Relaxed surfaces of MoMnAs2 (P21/m)

Miller indices refer to the conventional cell with roughly a = 5.9 Å, b = 3.4 Å, c = 6.4 Å, beta = 90.5°. A slab's termination, or an adsorbate's site, needn't be the most stable one. Unless it was free, the lattice is the bulk crystal's, which may come from another functional.

A (101) slab (12 As, 6 Mn and 6 Mo atoms), relaxed in r2SCAN:
24
Lattice="3.4492 0 0 0 8.7504 0 0 0 26.6747" pbc="T T F"
As 0.862 7.845 7.258
As 0.862 2.792 7.856
Mo 2.587 0.763 8.148
Mn 0.862 5.382 8.11
Mn 2.587 3.334 9.725
Mo 0.862 7.91 9.826
As 2.587 5.921 9.943
As 2.587 0.844 10.621
As 0.862 3.279 11.674
As 0.862 6.96 12.313
Mn 0.862 0.767 12.527
Mo 2.587 4.97 12.458
Mn 2.587 7.511 14.147
Mo 0.862 3.308 14.216
As 2.587 1.318 14.361
As 2.587 4.999 15
As 0.862 7.435 16.054
As 0.862 2.358 16.731
Mo 2.587 0.368 16.848
Mn 0.862 4.945 16.949
Mo 0.862 7.515 18.526
Mn 2.587 2.897 18.564
As 2.587 5.486 18.818
As 2.587 0.433 19.416

A (10-1) slab (12 As, 6 Mn and 6 Mo atoms), relaxed in r2SCAN:
24
Lattice="3.4492 0 0 0 8.8117 0 0 0 26.5222" pbc="T T F"
As 0.862 5.467 7.326
As 0.862 1.525 7.756
Mn 2.587 3.58 7.901
Mo 0.862 7.851 8.281
Mo 2.587 0.936 9.577
Mn 0.862 5.303 9.863
As 2.587 7.234 9.918
As 2.587 3.475 10.472
As 0.862 1.203 11.603
As 0.862 6.252 12.347
Mn 2.587 8.197 12.35
Mo 0.862 3.724 12.455
Mo 2.587 5.557 14.068
Mn 0.862 1.084 14.173
As 2.587 3.029 14.177
As 2.587 8.078 14.92
As 0.862 5.805 16.051
As 0.862 2.047 16.605
Mn 2.587 3.978 16.66
Mo 0.862 8.345 16.946
Mo 2.587 1.43 18.242
Mn 0.862 5.701 18.622
As 2.587 7.756 18.767
As 2.587 3.813 19.198

A (102) slab (16 As, 8 Mn and 8 Mo atoms), relaxed in r2SCAN:
32
Lattice="3.4492 0 0 0 13.6197 0 0 0 26.8262" pbc="T T F"
As 0.862 10.411 7.342
As 0.862 6.761 7.932
Mo 2.587 8.607 8.244
Mn 2.587 11.501 8.867
Mn 0.862 4.841 9.563
As 0.862 2.369 10.007
Mo 0.862 7.706 10.345
As 2.587 9.552 10.528
As 0.862 12.429 10.517
Mo 2.587 0.636 10.899
As 2.587 5.914 11.148
Mn 2.587 3.442 11.674
Mn 0.862 10.173 12.299
As 0.862 7.662 13.013
Mo 0.862 13.115 13.009
As 2.587 1.339 13.274
As 0.862 3.999 13.552
Mo 2.587 5.842 13.817
As 2.587 11.296 13.813
Mn 2.587 8.784 14.528
Mn 0.862 1.896 15.153
As 0.862 13.043 15.678
Mo 0.862 4.701 15.927
As 2.587 6.528 16.309
As 0.862 9.405 16.298
Mo 2.587 11.251 16.481
As 2.587 2.969 16.819
Mn 2.587 0.497 17.263
Mn 0.862 7.456 17.959
Mo 0.862 10.351 18.583
As 2.587 12.197 18.894
As 2.587 8.546 19.485

A (011) slab (16 As, 8 Mn and 8 Mo atoms), relaxed in r2SCAN:
32
Lattice="6.0405 0 0 0.0445 7.2467 0 0 0 25.6745" pbc="T T F"
As 4.329 0.824 7.179
As 4.999 4.52 7.256
Mn 3.122 5.985 8.14
Mn 3.168 2.924 8.298
Mo 5.963 2.278 8.364
Mo 5.913 6.641 8.568
As 1.263 4.492 9.076
As 1.803 0.865 9.177
As 4.814 2.859 10.436
As 4.3 6.388 10.384
Mo 0.079 0.679 11.138
Mn 2.913 4.383 11.155
Mn 3.09 1.247 11.436
Mo 6.039 4.943 11.532
As 1.241 2.777 12.273
As 1.827 6.478 12.333
As 4.303 4.733 13.342
As 4.844 1.186 13.402
Mo 0.091 6.267 14.142
Mn 2.996 2.717 14.239
Mo 6.006 3.285 14.537
Mn 3.217 6.828 14.52
As 1.271 1.104 15.239
As 1.83 4.822 15.29
As 4.283 3.098 16.497
As 4.866 6.718 16.599
Mo 0.217 4.569 17.107
Mo 0.122 1.686 17.311
Mn 2.918 1.039 17.377
Mn 3.008 5.226 17.534
As 1.131 6.69 18.419
As 1.756 3.14 18.496
